Relaxed structures from a DFT study of these cases:
- the reaction La(hfac)2* + Cl* + Hhfac(g) → La(hfac)3* + HCl(g) at a top La atom (originally bonded to 8 Cl) on LaCl3(10-10)
- the reaction La(hfac)3* → La vacancy + La(hfac)3(g) at a top La atom (originally bonded to 8 Cl) on LaCl3(10-10)
- the reaction La* + 3 Cl* → La vacancy + LaCl3(g) at a top La atom (originally bonded to 8 Cl) on LaCl3(10-10)
- the reaction La* + 3 Cl* + 3 Hhfac(g) → La vacancy + La(hfac)3(g) + 3 HCl(g) at a top La atom (originally bonded to 8 Cl) on LaCl3(10-10)
- the etch reaction LaCl3(s) + 3 Hhfac(g) → La(hfac)3(g) + 3 HCl(g) of bulk LaCl3 (P63/m)
- a top La atom (originally bonded to 8 Cl) carrying 2 hfac (the surface has 2 Cl fewer) on LaCl3(10-10)
- a top La atom (originally bonded to 8 Cl) carrying 3 hfac (the surface has 3 Cl fewer) on LaCl3(10-10)

They can include metastable forms and reference structures, such as a clean host or a free molecule. Learned potentials proposed many of the starting structures, and made any amorphous part.

A slab (C15Cl69F18H3La24O6), relaxed in r2SCAN+rVV10 with the first 24 atoms held:
135
Lattice="14.9225 0 0 7.4612 13.1115 0 0 0 32.5" pbc="T T F"
Cl 4.605 1.092 6.001
Cl 12.065 1.092 6
Cl 4.604 5.463 6
Cl 12.065 5.463 6
Cl 12.065 9.834 6
Cl 19.526 9.833 6.001
Cl 1.692 1.092 7.381
Cl 9.152 1.092 7.381
Cl 9.153 5.463 7.381
Cl 16.614 5.463 7.381
Cl 9.153 9.833 7.381
Cl 16.614 9.833 7.381
La 3.735 3.277 7.649
La 11.196 3.277 7.649
La 11.196 7.648 7.649
La 18.657 7.647 7.649
La 11.196 12.018 7.649
La 18.657 12.018 7.649
Cl 6.613 3.278 7.957
Cl 14.074 3.277 7.956
Cl 6.613 7.648 7.957
Cl 14.074 7.648 7.956
Cl 14.074 12.018 7.957
Cl 21.535 12.018 7.956
Cl 4.504 1.088 9.487
Cl 11.95 1.089 9.471
Cl 4.502 5.457 9.493
Cl 11.957 5.469 9.489
Cl 11.964 9.844 9.486
Cl 19.416 9.828 9.478
La 14.872 1.094 9.749
La 7.449 1.083 9.783
La 7.431 5.459 9.78
La 14.877 5.461 9.771
La 7.417 9.831 9.753
La 14.906 9.849 9.783
Cl 1.918 3.274 9.964
Cl 9.408 3.279 9.973
Cl 16.857 7.646 9.978
Cl 9.388 7.653 9.966
Cl 9.381 12.02 9.97
Cl 16.881 12.016 9.965
Cl 6.333 3.244 11.383
Cl 13.679 3.235 11.391
Cl 6.264 7.671 11.4
Cl 13.755 7.684 11.371
Cl 13.814 12.031 11.399
Cl 21.163 12.021 11.37
Cl 1.123 1.107 12.434
Cl 16.029 5.419 12.449
Cl 8.597 9.831 12.443
Cl 8.737 1.06 12.519
Cl 8.651 5.484 12.471
Cl 16.167 9.876 12.523
Cl 5.531 5.405 13.804
Cl 12.927 5.517 13.836
Cl 13.033 9.902 13.848
Cl 5.587 1.063 13.868
Cl 20.407 9.926 14.042
La 7.532 12.036 13.975
La 14.822 3.247 14.091
La 7.554 3.274 14.089
La 14.917 7.647 14.061
La 7.443 7.655 14.097
Cl 12.964 0.95 14.159
La 15.056 12.04 14.167
Cl 2.884 3.175 14.286
Cl 17.857 7.553 14.306
Cl 10.358 7.749 14.336
Cl 10.443 12.038 14.275
Cl 10.424 3.286 14.541
Cl 17.931 12.04 14.975
Cl 15.701 5.413 15.824
Cl 0.829 1.004 15.89
Cl 8.284 5.505 15.891
Cl 8.207 9.977 15.893
Cl 8.269 1.168 15.98
Cl 15.72 9.76 15.968
La 3.728 1.057 16.15
La 3.671 5.307 16.085
La 11.171 9.886 16.139
La 11.203 5.593 16.251
La 18.549 9.521 16.316
Cl 5.714 3.247 16.399
Cl 5.703 7.469 16.431
Cl 13.197 7.763 16.425
Cl 13.177 3.425 16.471
Cl 13.25 12.027 16.487
La 11.135 1.377 16.784
O 13.129 0.215 17.578
O 10.209 3.743 17.686
O 20.101 10.509 17.715
Cl 2.81 3.184 17.797
Cl 17.662 7.266 17.839
Cl 10.179 7.874 17.796
Cl 10.335 12.008 17.829
O 17.664 12.678 18.096
O 12.214 5.566 18.46
C 21.36 13.026 18.514
F 7.496 3.851 18.733
C 20.936 10.613 18.659
F 14.378 2.248 18.82
F 17.378 10.075 18.787
F 8.581 1.978 18.896
C 9.833 3.989 18.888
F 7.311 8.654 18.974
C 6.693 11.752 19.039
F 15.543 11.187 19.128
O 11.464 1.789 19.208
F 1.028 0.841 19.296
C 14.628 1.04 19.294
C 8.55 3.262 19.309
C 17.576 12.368 19.314
F 5.199 8.543 19.465
C 6.277 9.335 19.481
C 16.801 11.068 19.542
C 11.662 5.44 19.566
C 10.427 4.812 19.819
H 7.388 11.679 19.862
C 11.236 1.181 20.275
C 18.063 13.052 20.417
F 14.223 0.998 20.584
F 8.346 3.257 20.627
F 12.576 7.366 20.563
C 12.453 6.044 20.743
H 10.009 4.859 20.811
F 13.675 5.512 20.794
F 6.56 9.619 20.76
F 16.805 10.641 20.798
F 12.448 2.923 21.368
H 17.917 12.643 21.405
C 11.623 1.904 21.586
F 11.853 5.842 21.923
F 10.508 2.391 22.167
F 12.193 1.065 22.458

A slab (C15Cl69F18H3La24O6), relaxed in r2SCAN+rVV10 with the first 24 atoms held:
135
Lattice="14.9225 0 0 7.4612 13.1115 0 0 0 32.5" pbc="T T F"
Cl 4.605 1.092 6.001
Cl 12.065 1.092 6
Cl 4.604 5.463 6
Cl 12.065 5.463 6
Cl 12.065 9.834 6
Cl 19.526 9.833 6.001
Cl 1.692 1.092 7.381
Cl 9.152 1.092 7.381
Cl 9.153 5.463 7.381
Cl 16.614 5.463 7.381
Cl 9.153 9.833 7.381
Cl 16.614 9.833 7.381
La 3.735 3.277 7.649
La 11.196 3.277 7.649
La 11.196 7.648 7.649
La 18.657 7.647 7.649
La 11.196 12.018 7.649
La 18.657 12.018 7.649
Cl 6.613 3.278 7.957
Cl 14.074 3.277 7.956
Cl 6.613 7.648 7.957
Cl 14.074 7.648 7.956
Cl 14.074 12.018 7.957
Cl 21.535 12.018 7.956
Cl 4.505 1.095 9.486
Cl 11.949 1.095 9.47
Cl 4.503 5.45 9.486
Cl 11.954 5.468 9.479
Cl 11.964 9.839 9.493
Cl 19.417 9.828 9.487
La 14.871 1.089 9.75
La 7.45 1.099 9.783
La 7.445 5.448 9.781
La 14.878 5.465 9.753
La 7.415 9.837 9.771
La 14.892 9.838 9.782
Cl 1.918 3.275 9.971
Cl 9.42 3.278 9.964
Cl 16.849 7.644 9.967
Cl 9.394 7.653 9.978
Cl 9.38 12.022 9.963
Cl 16.87 12.016 9.973
Cl 6.355 3.261 11.397
Cl 13.7 3.272 11.368
Cl 6.29 7.617 11.366
Cl 13.725 7.626 11.402
Cl 13.798 12.052 11.386
Cl 21.139 12.062 11.394
Cl 1.12 1.07 12.436
Cl 16.056 5.464 12.443
Cl 8.563 9.883 12.45
Cl 8.743 1.124 12.523
Cl 8.708 5.422 12.513
Cl 16.111 9.816 12.476
Cl 5.569 5.395 13.827
Cl 20.383 9.79 13.842
Cl 12.995 9.892 13.811
Cl 5.591 1.117 13.869
La 14.992 3.254 13.97
Cl 12.94 5.364 14.042
La 7.451 7.655 14.05
La 14.903 7.641 14.099
La 15.021 12.024 14.098
La 7.354 12.05 14.103
Cl 12.963 1.232 14.174
La 7.596 3.255 14.16
Cl 2.983 3.248 14.263
Cl 17.815 7.557 14.329
Cl 10.397 7.752 14.302
Cl 10.341 12.117 14.293
Cl 17.888 12.013 14.558
Cl 10.464 3.248 15.008
Cl 8.239 9.878 15.828
Cl 0.829 1.185 15.895
Cl 15.662 5.308 15.887
Cl 8.25 5.552 15.929
Cl 15.743 9.794 15.903
Cl 8.27 1.017 15.996
La 3.73 1.125 16.15
La 3.713 5.406 16.114
La 11.132 9.984 16.093
La 11.082 5.776 16.305
La 18.66 9.707 16.26
Cl 5.728 7.535 16.414
Cl 13.171 7.817 16.433
Cl 13.169 12.045 16.398
Cl 5.798 3.273 16.474
Cl 20.639 11.865 16.501
La 11.135 0.805 16.827
O 13.118 2.031 17.599
O 17.661 11.57 17.698
Cl 2.894 3.297 17.817
O 12.546 4.848 17.83
Cl 17.618 7.389 17.773
Cl 10.208 8.013 17.848
Cl 10.269 12.112 17.8
O 10.297 2.636 18.185
C 13.909 2.342 18.514
O 19.604 9.68 18.489
F 9.665 5.098 18.6
C 13.45 4.75 18.711
F 14.939 11.634 18.75
F 14.411 0.013 18.804
F 8.695 0.308 18.937
C 17.26 11.321 18.892
C 14.172 3.62 19.032
F 14.864 6.613 19.079
O 11.514 0.328 19.211
C 14.664 1.22 19.277
F 1.062 1.423 19.258
C 16.035 12.134 19.331
C 10.413 2.981 19.387
C 13.754 6.019 19.535
F 12.748 6.89 19.463
C 18.942 9.677 19.539
C 9.854 4.371 19.733
H 14.907 3.697 19.82
C 17.758 10.4 19.786
C 11.412 0.957 20.288
F 8.671 4.282 20.337
F 5.517 7.99 20.274
C 10.938 2.26 20.453
F 10.681 5.064 20.519
F 14.283 1.254 20.576
F 15.838 12.133 20.648
C 19.476 8.801 20.694
H 17.28 10.3 20.749
F 13.951 5.719 20.828
F 18.48 8.055 21.2
F 20.095 12.3 21.305
H 10.946 2.705 21.437
C 11.787 0.178 21.566
F 19.96 9.562 21.687
F 18.13 12.749 22.091
F 12.323 0.973 22.5

A slab (C15Cl69F18H3La24O6), relaxed in r2SCAN+rVV10 with the first 24 atoms held:
135
Lattice="14.9225 0 0 7.4612 13.1115 0 0 0 32.5" pbc="T T F"
Cl 4.605 1.092 6.001
Cl 12.065 1.092 6
Cl 4.604 5.463 6
Cl 12.065 5.463 6
Cl 12.065 9.834 6
Cl 19.526 9.833 6.001
Cl 1.692 1.092 7.381
Cl 9.152 1.092 7.381
Cl 9.153 5.463 7.381
Cl 16.614 5.463 7.381
Cl 9.153 9.833 7.381
Cl 16.614 9.833 7.381
La 3.735 3.277 7.649
La 11.196 3.277 7.649
La 11.196 7.648 7.649
La 18.657 7.647 7.649
La 11.196 12.018 7.649
La 18.657 12.018 7.649
Cl 6.613 3.278 7.957
Cl 14.074 3.277 7.956
Cl 6.613 7.648 7.957
Cl 14.074 7.648 7.956
Cl 14.074 12.018 7.957
Cl 21.535 12.018 7.956
Cl 4.503 1.095 9.485
Cl 11.951 1.095 9.472
Cl 4.502 5.451 9.484
Cl 11.953 5.467 9.476
Cl 11.963 9.84 9.495
Cl 19.418 9.828 9.488
La 14.873 1.097 9.748
La 7.45 1.102 9.784
La 7.445 5.443 9.782
La 14.878 5.467 9.757
La 7.418 9.831 9.765
La 14.889 9.834 9.784
Cl 1.919 3.279 9.97
Cl 9.42 3.272 9.964
Cl 9.397 7.648 9.974
Cl 16.85 7.645 9.967
Cl 9.378 12.026 9.964
Cl 16.867 12.019 9.978
Cl 6.347 3.259 11.398
Cl 13.703 3.288 11.374
Cl 6.296 7.608 11.362
Cl 13.724 7.619 11.405
Cl 13.791 12.057 11.389
Cl 21.142 12.057 11.385
Cl 1.111 1.098 12.433
Cl 8.589 9.867 12.435
Cl 8.733 1.136 12.543
Cl 8.704 5.406 12.503
Cl 16.064 5.472 12.453
Cl 16.099 9.806 12.477
Cl 5.544 5.389 13.842
Cl 20.388 9.764 13.816
Cl 12.997 9.884 13.803
Cl 5.585 1.13 13.885
La 14.982 3.29 13.993
La 7.468 7.64 14.046
Cl 12.938 1.243 14.12
Cl 12.954 5.37 14.095
La 14.892 7.633 14.118
La 7.385 12.039 14.058
La 14.997 12.021 14.093
La 7.573 3.272 14.174
Cl 2.973 3.261 14.295
Cl 10.351 12.131 14.269
Cl 17.816 7.55 14.363
Cl 10.402 7.708 14.361
Cl 17.885 11.98 14.486
Cl 10.449 3.263 15.078
Cl 8.238 9.885 15.799
Cl 0.802 1.177 15.878
Cl 15.692 5.338 15.915
Cl 8.231 5.555 15.89
Cl 15.772 9.812 15.903
Cl 8.276 0.996 16.021
La 11.131 9.983 16.07
La 3.704 1.123 16.16
La 3.71 5.407 16.164
La 18.689 9.7 16.245
Cl 5.731 7.532 16.418
Cl 20.652 11.857 16.401
Cl 13.171 12.048 16.402
Cl 5.779 3.267 16.513
La 11.074 5.792 16.518
Cl 13.184 7.848 16.473
La 11.163 0.816 16.571
O 12.773 4.346 17.463
O 13.134 1.508 17.699
O 17.802 11.664 17.729
Cl 2.836 3.257 17.849
Cl 17.662 7.443 17.834
Cl 10.262 12.098 17.781
Cl 10.188 8.133 17.894
O 9.889 4.857 18.329
O 19.797 9.754 18.423
O 10.566 2.082 18.504
C 13.375 4.283 18.567
F 15.075 11.355 18.64
C 13.801 1.872 18.691
C 17.403 11.326 18.906
F 14.547 6.31 18.986
F 8.57 0.142 19.057
F 12.373 6.353 19.082
F 21.638 12.67 19.146
C 13.955 3.174 19.166
F 7.819 6.312 19.235
C 16.061 11.936 19.33
F 0.932 0.92 19.354
C 13.477 5.605 19.35
C 14.531 0.784 19.515
C 9.448 4.616 19.476
C 19.268 9.883 19.536
C 10.345 2.353 19.707
C 18.022 10.488 19.805
H 14.501 3.316 20.087
C 8.621 5.74 20.133
F 11.478 0.314 20.166
C 9.696 3.47 20.226
F 5.945 8.349 20.38
F 9.44 6.675 20.636
F 15.796 11.781 20.629
F 13.52 5.427 20.671
C 20.095 9.371 20.733
F 14.272 0.919 20.827
C 10.858 1.349 20.76
H 17.591 10.378 20.788
F 7.861 5.278 21.137
F 5.956 10.365 21.18
H 9.413 3.46 21.268
F 9.871 0.862 21.519
F 11.741 1.943 21.573
F 19.307 8.978 21.745

A slab (C15Cl69F18H3La24O6), relaxed in r2SCAN+rVV10 with the first 24 atoms held:
135
Lattice="14.9225 0 0 7.4612 13.1115 0 0 0 32.5" pbc="T T F"
Cl 4.605 1.092 6.001
Cl 12.065 1.092 6
Cl 4.604 5.463 6
Cl 12.065 5.463 6
Cl 12.065 9.834 6
Cl 19.526 9.833 6.001
Cl 1.692 1.092 7.381
Cl 9.152 1.092 7.381
Cl 9.153 5.463 7.381
Cl 16.614 5.463 7.381
Cl 9.153 9.833 7.381
Cl 16.614 9.833 7.381
La 3.735 3.277 7.649
La 11.196 3.277 7.649
La 11.196 7.648 7.649
La 18.657 7.647 7.649
La 11.196 12.018 7.649
La 18.657 12.018 7.649
Cl 6.613 3.278 7.957
Cl 14.074 3.277 7.956
Cl 6.613 7.648 7.957
Cl 14.074 7.648 7.956
Cl 14.074 12.018 7.957
Cl 21.535 12.018 7.956
Cl 4.503 1.086 9.486
Cl 11.948 1.092 9.468
Cl 4.503 5.459 9.491
Cl 11.957 5.47 9.488
Cl 11.964 9.843 9.485
Cl 19.415 9.826 9.479
La 7.448 1.086 9.785
La 14.875 1.095 9.753
La 7.43 5.458 9.784
La 14.88 5.458 9.769
La 7.415 9.832 9.754
La 14.906 9.848 9.777
Cl 1.923 3.276 9.962
Cl 9.405 3.283 9.974
Cl 16.857 7.644 9.977
Cl 9.386 7.651 9.974
Cl 9.381 12.017 9.97
Cl 16.878 12.017 9.966
Cl 6.319 3.25 11.382
Cl 13.688 3.239 11.384
Cl 6.26 7.662 11.408
Cl 13.756 7.683 11.365
Cl 13.808 12.027 11.4
Cl 21.158 12.025 11.355
Cl 1.142 1.115 12.433
Cl 8.722 1.073 12.509
Cl 16.029 5.411 12.453
Cl 8.639 5.468 12.498
Cl 8.569 9.842 12.45
Cl 16.169 9.864 12.514
Cl 5.521 5.403 13.831
Cl 12.906 5.515 13.795
Cl 13.015 9.878 13.85
Cl 5.544 1.073 13.872
La 14.929 7.637 14.044
Cl 20.382 9.934 14.04
La 7.492 12.07 13.972
Cl 12.982 0.98 14.105
La 14.806 3.227 14.108
La 7.512 3.259 14.099
La 7.419 7.665 14.106
La 15.05 12.027 14.15
Cl 2.881 3.179 14.327
Cl 17.858 7.556 14.321
Cl 10.347 7.764 14.29
Cl 10.419 12.058 14.287
Cl 10.374 3.256 14.679
Cl 17.9 12.059 15.039
Cl 15.694 5.425 15.823
Cl 0.801 1.011 15.924
Cl 8.182 1.11 15.904
Cl 8.294 5.494 15.929
Cl 15.692 9.731 15.948
Cl 8.183 9.996 15.884
La 3.671 5.319 16.116
La 11.205 5.642 16.147
La 11.132 9.917 16.119
La 3.717 1.069 16.185
La 18.53 9.561 16.321
Cl 5.699 7.494 16.443
Cl 13.169 7.732 16.443
Cl 5.745 3.27 16.48
Cl 13.15 3.475 16.479
Cl 13.21 12.004 16.48
La 10.89 1.527 17.153
O 12.962 0.349 17.699
Cl 10.102 7.858 17.707
O 20.047 10.578 17.738
Cl 2.805 3.199 17.828
Cl 10.296 12.022 17.847
O 10.656 3.992 17.94
Cl 17.667 7.274 17.856
O 17.558 12.623 18.214
O 8.798 2.073 18.519
C 13.733 0.035 18.627
C 20.859 10.705 18.699
F 12.103 5.931 18.783
F 17.224 10.019 18.786
F 7.285 8.771 18.933
F 15.332 11.079 18.939
F 14.128 2.369 19.02
C 10.326 4.396 19.116
C 21.48 11.863 19.119
F 0.865 1.011 19.312
C 14.46 1.152 19.421
C 8.463 2.889 19.383
C 17.307 12.287 19.401
F 6.449 1.632 19.537
F 5.193 8.603 19.485
C 6.254 9.418 19.487
C 16.535 10.97 19.495
O 11.341 1.656 19.596
C 9.235 3.99 19.835
C 11.322 5.372 19.755
H 7.245 11.792 19.949
F 6.338 3.747 20.006
C 7.107 2.652 20.082
F 10.744 6.347 20.445
C 10.939 1.006 20.583
F 12.151 4.717 20.564
C 17.649 12.934 20.577
F 14.155 1.041 20.731
F 16.396 10.5 20.729
H 8.973 4.494 20.755
F 6.572 9.676 20.763
F 7.306 2.378 21.383
H 17.37 12.49 21.52
C 11.25 1.577 21.985
F 12.189 2.507 21.961
F 10.123 2.13 22.485
F 11.631 0.607 22.83
